Relaxed structures from a DFT study of Al on C's site in SiC (P63mc)

They can include metastable forms and reference structures, such as a clean host or a free molecule. Learned potentials proposed many of the starting structures, and made any amorphous part.

A periodic cell (AlC47Si48, charge -1), relaxed in r2SCAN:
96
Lattice="0 0 10.0772 9.2335 5.3309 0 0 10.6619 0" pbc="T T T"
Si 4.631 2.675 0.006
Si 0.001 5.319 0.003
Si 3.095 5.336 0.005
Si 6.167 5.337 0.002
Si 1.537 7.979 0.005
Si 4.605 8.007 0.005
Si 3.069 10.667 0.002
Si 6.141 10.668 0.006
Si 7.698 13.31 0.005
C 1.589 2.693 1.802
C 7.644 8.025 1.799
C 0 10.602 1.799
C 0.001 5.319 1.893
C 3.091 5.337 1.886
C 6.165 5.336 1.893
C 1.54 7.981 1.886
C 4.605 8.002 1.886
C 3.068 10.667 1.892
C 6.143 10.669 1.887
C 4.629 13.333 1.886
C 7.695 13.313 1.886
Si 9.231 7.106 2.237
Si 3.081 1.79 2.515
Si 1.553 4.437 2.514
Si 4.625 4.446 2.522
Si -0.001 7.097 2.522
Si 3.077 7.106 2.526
Si 6.151 7.122 2.514
Si 1.528 9.761 2.514
Si 4.607 9.777 2.522
Si 7.679 9.77 2.514
Si 6.155 12.438 2.526
Si 7.705 15.093 2.514
Al 0.001 1.777 4.421
C 4.628 4.448 4.414
C 1.592 4.52 4.408
C 0 7.094 4.414
C 3.079 7.107 4.411
C 6.063 7.117 4.407
C 1.582 9.683 4.407
C 4.606 9.779 4.413
C 7.639 9.854 4.407
C 3.173 12.444 4.408
C 6.157 12.439 4.411
C 7.656 15.02 4.408
Si 0 5.317 5.028
Si 6.169 5.339 5.028
Si 3.111 5.363 5.033
Si 1.552 7.949 5.033
Si 4.574 8.008 5.033
Si 3.067 10.667 5.028
Si 6.122 10.695 5.033
Si 4.663 13.339 5.033
Si 7.684 13.284 5.033
Si 1.764 2.793 5.138
Si 7.474 8.128 5.138
Si 0.005 10.404 5.137
C 4.634 2.675 6.924
C 0.001 5.324 6.919
C 3.095 5.339 6.924
C 6.162 5.334 6.919
C 1.539 7.976 6.925
C 4.602 8.006 6.925
C 3.073 10.664 6.919
C 6.14 10.671 6.925
C 7.696 13.309 6.925
C 1.595 2.696 7.014
C 7.642 8.028 7.014
C 0.001 10.6 7.013
Si 0.003 3.554 7.554
Si 3.12 3.577 7.586
Si 1.548 6.205 7.557
Si 4.626 6.232 7.556
Si 7.696 6.22 7.553
Si 0.002 8.839 7.586
Si 3.064 8.885 7.556
Si 6.117 8.908 7.586
Si 7.689 11.537 7.557
Si 1.542 11.55 7.554
Si 4.61 11.563 7.557
Si 6.172 14.217 7.557
C 0.003 3.556 9.442
C 7.696 6.22 9.441
C 1.543 11.55 9.442
C 3.125 3.58 9.453
C 1.546 6.205 9.454
C 4.629 6.231 9.454
C 0.003 8.833 9.452
C 3.065 8.887 9.453
C 6.113 8.912 9.451
C 7.691 11.537 9.453
C 4.609 11.562 9.453
C 6.173 14.219 9.454
Si 1.572 2.683 10.03
Si 7.664 8.016 10.028
Si 0.001 10.625 10.029

A periodic cell (AlC47Si48, charge +1, atomic moments summing to 1 μB), relaxed in r2SCAN:
96
Lattice="0 0 10.0772 9.2335 5.3309 0 0 10.6619 0" pbc="T T T"
Si 0.002 5.325 0
Si 3.092 5.338 0.003
Si 6.162 5.333 0.002
Si 1.541 7.981 0.004
Si 4.605 8.004 0.005
Si 3.074 10.665 0
Si 6.144 10.669 0.004
Si 4.631 13.334 0.003
Si 7.696 13.312 0.005
C 1.596 2.697 1.793
C 7.647 8.025 1.798
C 0.002 10.605 1.799
C 4.628 2.671 1.887
C 0.001 5.322 1.893
C 3.089 5.336 1.887
C 6.165 5.335 1.894
C 1.54 7.985 1.888
C 4.609 8.002 1.889
C 3.071 10.666 1.893
C 6.147 10.667 1.888
C 7.696 13.316 1.889
Si 0.007 1.781 2.188
Si 3.082 1.789 2.495
Si 1.552 4.439 2.495
Si 4.624 4.446 2.514
Si 0 7.099 2.516
Si 3.078 7.108 2.513
Si 6.154 7.12 2.499
Si 1.531 9.764 2.499
Si 4.61 9.777 2.515
Si 7.683 9.77 2.498
Si 6.156 12.438 2.513
Si 7.704 15.096 2.499
C 4.624 4.446 4.411
C 1.565 4.485 4.404
C 0 7.098 4.412
C 3.077 7.111 4.404
C 6.103 7.109 4.407
Al 9.229 7.105 4.359
C 1.564 9.729 4.407
C 4.609 9.777 4.412
C 7.669 9.816 4.407
C 3.128 12.438 4.404
C 6.158 12.434 4.404
C 7.67 15.057 4.407
Si 0 5.33 5.042
Si 6.157 5.33 5.043
Si 3.11 5.362 5.039
Si 1.547 7.954 5.04
Si 4.574 8.009 5.039
Si 3.078 10.661 5.042
Si 6.123 10.689 5.04
Si 4.66 13.339 5.039
Si 7.685 13.283 5.039
Si 1.81 2.821 5.18
Si 7.429 8.148 5.188
Si -0.001 10.356 5.189
C 0 5.328 6.922
C 3.089 5.338 6.922
C 6.157 5.331 6.923
C 1.539 7.982 6.924
C 4.606 8.002 6.923
C 3.076 10.662 6.922
C 6.144 10.667 6.924
C 4.629 13.332 6.922
C 7.695 13.313 6.924
C 1.576 2.686 7.001
C 7.652 8.019 7.012
C -0.001 10.612 7.012
Si -0.001 3.57 7.569
Si 3.128 3.581 7.591
Si 1.546 6.21 7.562
Si 4.623 6.229 7.563
Si 7.682 6.211 7.571
Si 0.001 8.828 7.597
Si 3.068 8.883 7.563
Si 6.109 8.912 7.597
Si 1.553 11.54 7.569
Si 7.689 11.541 7.563
Si 4.613 11.559 7.562
Si 6.168 14.214 7.563
C 0.003 3.557 9.443
C 3.12 3.577 9.446
C 7.695 6.218 9.446
C 1.544 11.55 9.443
C 1.546 6.209 9.454
C 4.626 6.23 9.455
C 0.003 8.838 9.452
C 3.068 8.887 9.454
C 6.118 8.909 9.451
C 7.692 11.54 9.454
C 4.612 11.56 9.454
C 6.17 14.217 9.455
Si 1.574 2.685 10.019
Si 7.664 8.015 10.022
Si 0.002 10.624 10.022

A periodic cell (AlC47Si48, charge +3), relaxed in r2SCAN:
96
Lattice="0 0 10.0772 9.2335 5.3309 0 0 10.6619 0" pbc="T T T"
Si 0.011 0.012 0.028
Si 6.141 5.322 0.012
Si 0.003 5.359 0.003
Si 1.551 8 0.003
Si 7.711 8 0.027
Si 3.105 10.65 0.003
Si 6.166 10.669 0.003
Si 7.695 13.33 0
C 1.628 2.717 1.839
C 0.005 5.349 1.879
C 6.164 5.335 1.889
C 3.109 5.356 1.854
C 1.549 8.007 1.886
C 4.635 8.005 1.878
C 3.096 10.658 1.879
C 6.169 10.666 1.885
C 4.654 13.342 1.854
C 7.711 13.339 1.879
C 0.023 0.036 1.952
C 7.736 7.999 1.95
Si 0.128 1.853 2.477
Si 4.623 4.447 2.502
Si 7.689 4.443 2.505
Si 1.571 4.509 2.455
Si 0.007 7.122 2.511
Si 3.091 7.124 2.5
Si 6.153 7.102 2.503
Si 1.561 9.775 2.509
Si 4.632 9.773 2.51
Si 7.705 9.792 2.508
Si 3.15 12.435 2.455
Si 6.175 12.443 2.5
C 1.563 4.528 4.348
C 3.158 12.419 4.349
C 4.602 4.434 4.4
C 3.057 7.12 4.397
C 6.046 7.071 4.392
C 1.533 9.771 4.405
C 4.602 9.765 4.411
C 7.689 9.769 4.405
C 6.152 12.412 4.397
C 9.218 12.431 4.411
C 7.606 15.024 4.392
Si 1.669 2.747 4.687
Si 0.005 5.327 5.03
Si 6.119 5.308 5.039
Si 3.09 5.356 5.019
Si 1.524 7.963 5.044
Si 4.547 8.004 5.04
Si 7.367 8.086 5.049
Si 3.076 10.669 5.03
Si 6.118 10.668 5.043
Si 4.642 13.325 5.019
Si 7.665 13.263 5.041
Si 9.145 15.664 5.051
Al 9.213 7.092 5.96
C 1.487 2.635 6.868
C 3.061 5.331 6.9
C 6.131 5.316 6.923
C 1.532 8.004 6.926
C 4.611 7.989 6.925
C 3.093 10.649 6.916
C 6.16 10.651 6.925
C 9.231 10.68 6.916
C 4.61 13.312 6.9
C 7.686 13.325 6.926
C 9.222 5.325 6.963
C 7.687 7.987 6.957
Si 3.088 3.558 7.508
Si 1.541 6.229 7.559
Si 4.597 6.213 7.559
Si 3.079 8.874 7.565
Si 6.118 8.898 7.592
Si 9.229 8.98 7.624
Si 1.621 11.495 7.627
Si 4.627 11.547 7.559
Si 7.687 11.556 7.565
Si 6.142 14.201 7.559
Si 9.228 14.175 7.594
Si 7.599 6.162 7.659
C 3.089 3.56 9.401
C 6.165 3.559 9.441
C 1.542 6.228 9.444
C 4.625 6.223 9.441
C 3.086 8.886 9.448
C 4.627 11.548 9.444
C 7.7 11.556 9.447
C 0.012 3.564 9.472
C 7.697 6.22 9.499
C 0.006 8.897 9.475
C 6.171 8.882 9.473
C 1.554 11.556 9.474
Si 1.574 2.686 10.046
Si 3.086 5.342 10.049
Si 4.631 13.329 10.049
Si 4.62 7.994 10.076

A periodic cell (AlC47Si48, charge +3, atomic moments summing to 0.9 μB), relaxed in r2SCAN:
96
Lattice="0 0 10.0772 9.2335 5.3309 0 0 10.6619 0" pbc="T T T"
Si 6.137 5.32 0.005
Si 0 5.355 0.007
Si 3.099 10.649 0.006
C 1.547 2.67 1.918
C 4.622 2.667 1.873
C 0.001 5.338 1.886
C 3.082 5.334 1.873
C 6.148 5.326 1.885
C 1.54 7.992 1.874
C 4.613 7.999 1.875
C 7.686 8.001 1.923
C 0.001 10.652 1.923
C 3.085 10.659 1.885
C 6.152 10.664 1.874
C 7.695 13.322 1.875
Si 0 1.777 2.367
Si 4.609 4.438 2.51
Si 1.546 4.477 2.498
Si -0.001 7.115 2.511
Si 3.078 7.108 2.505
Si 6.121 7.095 2.498
Si 1.566 9.749 2.499
Si 4.623 9.769 2.511
Si 7.687 9.809 2.499
Si 3.111 12.428 2.497
Si 6.156 12.438 2.505
Si 7.666 15.081 2.498
C 4.618 4.443 4.409
C 1.567 4.52 4.385
C 0 7.108 4.41
C 3.077 7.111 4.401
C 6.075 7.095 4.386
C 1.591 9.712 4.386
C 4.616 9.774 4.41
C 7.667 9.849 4.386
C 3.159 12.424 4.385
C 6.157 12.436 4.401
C 7.644 15.041 4.386
Si 1.804 2.818 4.962
Si 0 5.344 5.035
Si 6.147 5.326 5.035
Si 3.112 5.367 5.034
Si 1.552 7.951 5.035
Si 4.569 8.008 5.035
Si 7.432 8.148 4.97
Si 0 10.359 4.969
Si 3.089 10.655 5.035
Si 6.123 10.696 5.035
Si 4.665 13.339 5.034
Si 7.681 13.28 5.035
Al -0.001 1.776 5.846
C 0.001 0.019 6.927
C 1.521 2.655 6.92
C 0 5.349 6.92
C 3.072 5.331 6.918
C 6.14 5.322 6.92
C 1.54 8.002 6.92
C 4.618 7.991 6.92
C 7.712 7.988 6.927
C 3.093 10.653 6.92
C 6.161 10.66 6.92
C 4.613 13.322 6.919
C 7.691 13.331 6.92
Si 0.001 3.641 7.621
Si 3.104 3.569 7.564
Si 1.545 6.229 7.562
Si 4.607 6.219 7.561
Si 7.619 6.175 7.621
Si -0.001 8.857 7.565
Si 3.083 8.875 7.562
Si 6.132 8.898 7.565
Si 1.616 11.507 7.621
Si 4.628 11.55 7.562
Si 7.69 11.559 7.562
Si 6.15 14.207 7.561
C 6.157 3.555 9.446
C 1.539 6.22 9.447
C 4.618 6.219 9.446
C 3.08 8.885 9.447
C 4.618 11.55 9.447
C 7.696 11.551 9.446
C 0.001 3.559 9.477
C 3.077 3.553 9.453
C 7.693 6.218 9.476
C 0.001 8.887 9.454
C 6.158 8.884 9.454
C 1.544 11.548 9.477
Si 1.547 2.67 10.071
Si 3.079 5.339 10.07
Si 1.546 7.992 10.071
Si 4.611 7.992 10.072
Si 7.687 8.001 10.074
Si 0 10.653 10.074
Si 6.156 10.669 10.071
Si 4.624 13.324 10.07
Si 7.689 13.324 10.071

A periodic cell (AlC47Si48, atomic moments summing to 0.5 μB), relaxed in r2SCAN:
96
Lattice="0 0 10.0772 9.2335 5.3309 0 0 10.6619 0" pbc="T T T"
Si 4.633 2.675 0.006
Si 0.003 5.322 0.001
Si 3.096 5.339 0.006
Si 6.164 5.334 0.002
Si 1.54 7.982 0.005
Si 4.606 8.006 0.003
Si 3.072 10.667 0.001
Si 6.145 10.668 0.005
Si 7.699 13.311 0.004
C 1.593 2.696 1.799
C 7.645 8.021 1.798
C 9.23 15.933 1.797
C 0.001 5.32 1.893
C 3.091 5.34 1.888
C 6.163 5.334 1.893
C 1.539 7.986 1.889
C 4.607 8.003 1.885
C 3.069 10.667 1.893
C 6.148 10.664 1.889
C 4.632 13.332 1.888
C 7.696 13.313 1.885
Si 0.002 1.775 2.213
Si 3.084 1.791 2.51
Si 1.555 4.442 2.51
Si 4.622 4.445 2.519
Si -0.001 7.098 2.519
Si 3.077 7.111 2.52
Si 6.15 7.118 2.504
Si 1.524 9.768 2.504
Si 4.607 9.777 2.518
Si 7.685 9.762 2.504
Si 6.157 12.434 2.519
Si 7.7 15.091 2.505
Al 0.032 1.789 4.388
C 4.621 4.445 4.413
C 1.592 4.526 4.407
C 3.075 7.126 4.408
C 6.07 7.104 4.406
C 1.545 9.74 4.409
C 4.604 9.777 4.413
C 7.671 9.796 4.409
C 3.165 12.446 4.407
C 6.163 12.422 4.408
C 9.231 12.427 4.413
C 7.642 15.02 4.405
Si 0.011 5.32 5.035
Si 6.151 5.325 5.035
Si 3.108 5.372 5.035
Si 1.54 7.966 5.037
Si 4.568 8.012 5.037
Si 3.069 10.676 5.034
Si 6.128 10.678 5.037
Si 4.661 13.332 5.035
Si 7.68 13.273 5.037
Si 1.776 2.814 5.152
Si 7.433 8.099 5.169
Si 9.181 15.718 5.165
C 0.003 5.326 6.92
C 3.095 5.343 6.924
C 6.159 5.331 6.92
C 1.54 7.984 6.923
C 4.606 8.006 6.924
C 3.075 10.666 6.92
C 6.146 10.666 6.923
C 4.636 13.334 6.924
C 7.697 13.31 6.924
C 1.599 2.7 7.018
C 7.654 8.016 7.007
C 9.23 15.942 7.008
Si 0.012 3.561 7.561
Si 3.127 3.581 7.59
Si 1.55 6.21 7.559
Si 4.624 6.231 7.56
Si 7.687 6.211 7.566
Si 0.003 8.836 7.59
Si 3.067 8.888 7.559
Si 6.117 8.909 7.591
Si 7.693 11.538 7.559
Si 1.55 11.554 7.559
Si 4.614 11.562 7.558
Si 6.17 14.213 7.56
C 0.004 3.556 9.443
C 7.694 6.218 9.444
C 0.004 8.838 9.449
C 6.12 8.908 9.449
C 1.543 11.551 9.442
C 3.129 3.582 9.453
C 1.548 6.208 9.454
C 4.629 6.232 9.454
C 3.068 8.888 9.453
C 7.693 11.537 9.453
C 4.613 11.561 9.454
C 6.174 14.218 9.454
Si 1.578 2.687 10.025
Si 7.667 8.013 10.025
Si 0.002 10.625 10.025

A periodic cell (AlC47Si48, charge +2, atomic moments summing to 0.5 μB), relaxed in r2SCAN:
96
Lattice="0 0 10.0772 9.2335 5.3309 0 0 10.6619 0" pbc="T T T"
Si 6.161 5.327 0
Si 1.545 7.981 0.005
Si 4.609 7.999 0.001
Si 6.15 10.665 0.002
Si 7.697 13.309 0.003
C 1.613 2.705 1.778
C 7.661 8.015 1.807
C 0.002 10.617 1.81
C 0.006 5.32 1.889
C 3.097 5.34 1.88
C 6.167 5.331 1.892
C 1.542 7.99 1.891
C 4.617 8 1.884
C 3.075 10.664 1.89
C 6.156 10.658 1.889
C 4.638 13.33 1.88
C 7.702 13.315 1.886
Si 0.038 1.8 2.165
Si 3.096 1.788 2.48
Si 1.562 4.448 2.482
Si 4.626 4.442 2.506
Si 0.003 7.097 2.51
Si 3.083 7.113 2.504
Si 6.156 7.111 2.49
Si 1.53 9.773 2.489
Si 4.614 9.773 2.509
Si 7.694 9.759 2.49
Si 6.164 12.431 2.504
Si 7.701 15.092 2.492
Al 0.04 1.748 4.351
C 4.617 4.438 4.404
C 1.574 4.497 4.392
C 3.07 7.13 4.398
C 6.096 7.088 4.401
C 7.705 9.742 4.405
C 1.521 9.793 4.405
C 4.603 9.768 4.408
C 3.14 12.435 4.391
C 6.167 12.406 4.397
C 9.228 12.422 4.409
C 7.646 15.041 4.403
Si 0.011 5.32 5.044
Si 6.136 5.312 5.046
Si 3.109 5.37 5.035
Si 1.527 7.961 5.047
Si 4.564 8.01 5.043
Si 3.078 10.669 5.045
Si 6.122 10.66 5.046
Si 4.667 13.327 5.035
Si 7.68 13.261 5.042
Si 1.845 2.845 5.156
Si 7.385 8.098 5.212
Si 9.162 15.644 5.228
C 0.003 5.324 6.919
C 3.089 5.337 6.914
C 6.155 5.323 6.922
C 1.538 7.985 6.924
C 4.608 7.997 6.923
C 3.078 10.658 6.919
C 6.151 10.656 6.922
C 4.633 13.323 6.914
C 7.696 13.307 6.923
C 1.57 2.678 6.973
C 7.662 8 7.008
C 9.226 15.943 7.02
Si 0.006 3.568 7.564
Si 3.133 3.579 7.577
Si 1.548 6.207 7.561
Si 4.622 6.223 7.564
Si 7.672 6.198 7.585
Si 0 8.817 7.608
Si 3.07 8.881 7.564
Si 6.107 8.906 7.599
Si 1.558 11.537 7.564
Si 7.693 11.534 7.564
Si 4.616 11.553 7.562
Si 6.167 14.207 7.564
C 0.007 3.553 9.437
C 3.123 3.574 9.433
C 1.546 11.549 9.438
C 1.549 6.209 9.451
C 4.63 6.226 9.451
C 7.694 6.213 9.45
C 0.005 8.84 9.459
C 3.072 8.883 9.452
C 6.128 8.9 9.452
C 7.695 11.537 9.452
C 4.617 11.554 9.451
C 6.173 14.213 9.451
Si 1.583 2.686 10.005
Si 7.672 8.008 10.02
Si 0.003 10.627 10.021
Si 0.005 5.324 10.072
Si 3.096 5.338 10.072
Si 3.079 10.66 10.072
Si 4.636 13.33 10.072

A periodic cell (AlC47Si48, charge +2, atomic moments summing to 1.5 μB), relaxed in r2SCAN:
96
Lattice="0 0 10.0772 9.2335 5.3309 0 0 10.6619 0" pbc="T T T"
Si 0.001 5.331 0
Si 3.088 5.341 0.003
Si 6.157 5.33 0
Si 1.543 7.982 0.003
Si 4.604 8 0.003
Si 3.079 10.661 0
Si 6.146 10.671 0.002
Si 4.631 13.33 0.003
Si 7.692 13.313 0.003
C 1.578 2.688 1.832
C 7.656 8.018 1.831
C 0 10.616 1.832
C 0.001 5.325 1.893
C 3.087 5.336 1.886
C 6.161 5.333 1.893
C 1.539 7.987 1.886
C 4.609 8.001 1.886
C 3.074 10.664 1.893
C 6.148 10.665 1.885
C 4.626 13.331 1.886
C 7.695 13.317 1.886
Si 9.232 7.107 2.135
Si 4.619 4.443 2.514
Si 1.55 4.455 2.501
Si 0 7.103 2.515
Si 3.077 7.108 2.512
Si 6.138 7.11 2.501
Si 1.545 9.756 2.501
Si 4.613 9.774 2.515
Si 7.683 9.786 2.501
Si 3.094 12.441 2.5
Si 6.155 12.437 2.512
Si 7.688 15.086 2.501
Al 0.001 1.777 4.4
C 4.624 4.446 4.411
C 1.567 4.495 4.404
C 0 7.101 4.412
C 3.078 7.111 4.404
C 6.097 7.106 4.405
C 1.573 9.722 4.404
C 4.612 9.776 4.412
C 7.668 9.827 4.404
C 3.138 12.436 4.404
C 6.157 12.435 4.403
C 7.664 15.053 4.406
Si 0.001 5.338 5.047
Si 6.151 5.327 5.048
Si 3.116 5.366 5.042
Si 1.55 7.946 5.043
Si 4.568 8.011 5.042
Si 3.086 10.658 5.046
Si 6.119 10.696 5.043
Si 4.666 13.341 5.042
Si 7.683 13.276 5.042
Si 1.84 2.839 5.167
Si 7.401 8.168 5.164
Si 0.002 10.318 5.165
C 0.001 5.332 6.924
C 3.088 5.337 6.925
C 6.155 5.329 6.925
C 1.54 7.985 6.925
C 4.608 8.002 6.925
C 3.079 10.661 6.923
C 6.147 10.666 6.925
C 4.628 13.331 6.925
C 7.695 13.315 6.925
C 1.569 2.682 6.986
C 7.668 8.012 6.986
C 0.002 10.629 6.986
Si 0.002 3.574 7.563
Si 3.126 3.581 7.591
Si 1.546 6.213 7.565
Si 4.622 6.229 7.565
Si 7.678 6.209 7.563
Si 0.001 8.832 7.591
Si 3.07 8.883 7.565
Si 6.113 8.91 7.591
Si 1.559 11.54 7.563
Si 7.69 11.542 7.565
Si 4.616 11.558 7.565
Si 6.167 14.213 7.565
C 0.002 3.556 9.445
C 7.696 6.219 9.445
C 1.542 11.55 9.446
C 3.11 3.571 9.456
C 1.544 6.211 9.454
C 4.625 6.227 9.455
C 0.001 8.85 9.456
C 3.07 8.886 9.454
C 6.128 8.902 9.456
C 7.693 11.541 9.455
C 4.612 11.558 9.454
C 6.167 14.217 9.455
Si 1.568 2.681 10.019
Si 7.668 8.012 10.019
Si 0.001 10.629 10.019

A periodic cell (AlC47Si48, charge +5), relaxed in r2SCAN:
96
Lattice="0 0 10.0772 9.2335 5.3309 0 0 10.6619 0" pbc="T T T"
Si 6.13 5.316 0.008
Si 0.001 5.361 0.007
Si 3.105 10.647 0.007
C 1.549 2.671 1.903
C 4.618 2.667 1.876
C 0.001 5.338 1.886
C 3.08 5.332 1.876
C 6.148 5.326 1.888
C 1.538 7.995 1.874
C 4.616 7.999 1.875
C 7.683 8.002 1.904
C -0.001 10.648 1.904
C 3.085 10.659 1.886
C 6.154 10.661 1.874
C 7.696 13.325 1.876
Si 9.232 7.107 2.247
Si 4.608 4.437 2.503
Si 1.542 4.472 2.484
Si -0.001 7.116 2.504
Si 3.077 7.11 2.49
Si 6.125 7.095 2.484
Si 1.563 9.755 2.483
Si 4.623 9.769 2.504
Si 7.691 9.804 2.483
Si 3.105 12.427 2.484
Si 6.156 12.437 2.49
Si 7.668 15.084 2.484
C 4.617 4.443 4.406
C 1.544 4.491 4.383
C -0.001 7.109 4.406
C 3.077 7.113 4.39
C 6.11 7.088 4.385
C 1.582 9.746 4.383
C 4.617 9.773 4.406
C 7.692 9.824 4.383
C 3.122 12.418 4.383
C 6.157 12.434 4.39
C 7.655 15.074 4.385
Si 1.876 2.86 5.032
Si 6.138 5.321 5.044
Si 0 5.353 5.043
Si 3.116 5.368 5.037
Si 1.549 7.945 5.039
Si 4.564 8.012 5.036
Si 7.365 8.188 5.026
Si 0.001 10.279 5.027
Si 3.097 10.651 5.042
Si 6.116 10.698 5.039
Si 4.667 13.342 5.037
Si 7.681 13.273 5.036
Al 9.232 7.107 6.002
C 0 0.018 6.909
C 1.523 2.656 6.908
C 3.071 5.334 6.916
C 6.13 5.316 6.919
C 0.001 5.361 6.919
C 1.544 8.003 6.917
C 4.618 7.988 6.915
C 7.711 7.987 6.91
C 3.104 10.647 6.918
C 6.164 10.663 6.917
C 4.615 13.319 6.916
C 7.688 13.332 6.915
Si 3.134 3.586 7.576
Si 0.001 3.677 7.637
Si 1.547 6.232 7.569
Si 4.604 6.22 7.568
Si 7.589 6.158 7.637
Si 0 8.825 7.574
Si 3.086 8.873 7.568
Si 6.105 8.914 7.574
Si 1.646 11.489 7.636
Si 4.632 11.55 7.569
Si 7.688 11.562 7.568
Si 6.15 14.204 7.568
C 3.077 3.554 9.448
C 6.155 3.554 9.447
C 1.54 6.222 9.447
C 4.617 6.218 9.447
C 0.001 8.887 9.447
C 3.082 8.885 9.447
C 6.159 8.884 9.447
C 4.62 11.549 9.447
C 7.697 11.553 9.447
C 0.002 3.562 9.472
C 7.69 6.216 9.472
C 1.546 11.547 9.472
Si 1.551 2.672 10.055
Si 3.076 5.342 10.071
Si 1.549 7.993 10.071
Si 4.609 7.989 10.071
Si 7.682 8.003 10.055
Si 0 10.648 10.055
Si 6.158 10.672 10.071
Si 4.626 13.32 10.071
Si 7.685 13.324 10.072

A periodic cell (AlC47Si48, charge +4, atomic moments summing to 0.4 μB), relaxed in r2SCAN:
96
Lattice="0 0 10.0772 9.2335 5.3309 0 0 10.6619 0" pbc="T T T"
Si 6.134 5.317 0.003
Si 0.003 5.359 0.008
Si 3.104 10.649 0.009
C 1.548 2.672 1.917
C 0 5.337 1.887
C 3.081 5.335 1.876
C 6.147 5.325 1.882
C 1.536 7.996 1.876
C 4.613 8 1.871
C 7.681 7.997 1.91
C 3.082 10.659 1.888
C 6.154 10.658 1.875
C 4.621 13.328 1.877
C 7.695 13.321 1.872
C 9.227 15.979 1.91
Si 9.232 7.106 2.292
Si 4.607 4.437 2.507
Si 1.545 4.479 2.496
Si 3.075 7.112 2.497
Si 6.118 7.092 2.487
Si 1.558 9.757 2.491
Si 4.62 9.768 2.507
Si 7.69 9.799 2.489
Si 3.11 12.426 2.497
Si 6.156 12.434 2.497
Si 9.231 12.445 2.507
Si 7.661 15.078 2.488
C 4.608 4.439 4.407
C 1.566 4.523 4.386
C 3.071 7.125 4.394
C 6.074 7.08 4.381
C 1.554 9.761 4.388
C 4.61 9.772 4.407
C 7.692 9.796 4.387
C 3.148 12.425 4.388
C 6.159 12.42 4.394
C 9.227 12.436 4.407
C 7.623 15.038 4.38
Si 1.821 2.839 4.993
Si 0.007 5.342 5.038
Si 6.128 5.312 5.038
Si 3.107 5.373 5.036
Si 1.538 7.959 5.038
Si 4.557 8.013 5.035
Si 7.381 8.128 5.004
Si 3.086 10.663 5.038
Si 6.119 10.683 5.038
Si 4.662 13.332 5.036
Si 7.675 13.267 5.035
Si 9.181 15.663 4.999
Al 0.034 1.79 5.938
C 0.005 0.027 6.911
C 1.543 2.667 6.946
C 3.077 5.336 6.919
C 6.138 5.319 6.918
C 0.005 5.356 6.919
C 1.546 8.007 6.917
C 4.624 7.992 6.916
C 7.727 7.983 6.904
C 3.103 10.652 6.92
C 6.169 10.661 6.917
C 4.62 13.322 6.919
C 7.694 13.333 6.916
Si 3.122 3.578 7.576
Si 0.017 3.663 7.633
Si 1.552 6.233 7.565
Si 4.608 6.221 7.565
Si 7.61 6.166 7.624
Si 0.005 8.843 7.567
Si 3.088 8.878 7.565
Si 6.123 8.909 7.566
Si 1.642 11.506 7.635
Si 4.635 11.553 7.565
Si 7.695 11.561 7.565
Si 6.153 14.205 7.564
C 1.542 6.223 9.448
C 4.62 6.22 9.445
C 0.003 8.89 9.447
C 3.083 8.887 9.446
C 6.164 8.882 9.446
C 4.622 11.549 9.448
C 7.7 11.552 9.446
C 6.158 14.216 9.446
C 0.004 3.561 9.478
C 3.084 3.557 9.459
C 7.692 6.217 9.47
C 1.548 11.549 9.479
Si 1.554 2.674 10.067
Si 3.081 5.342 10.073
Si 1.55 7.995 10.07
Si 4.612 7.991 10.068
Si 7.688 8 10.061
Si 0 10.652 10.062
Si 6.161 10.671 10.069
Si 4.628 13.323 10.074
Si 7.688 13.324 10.068
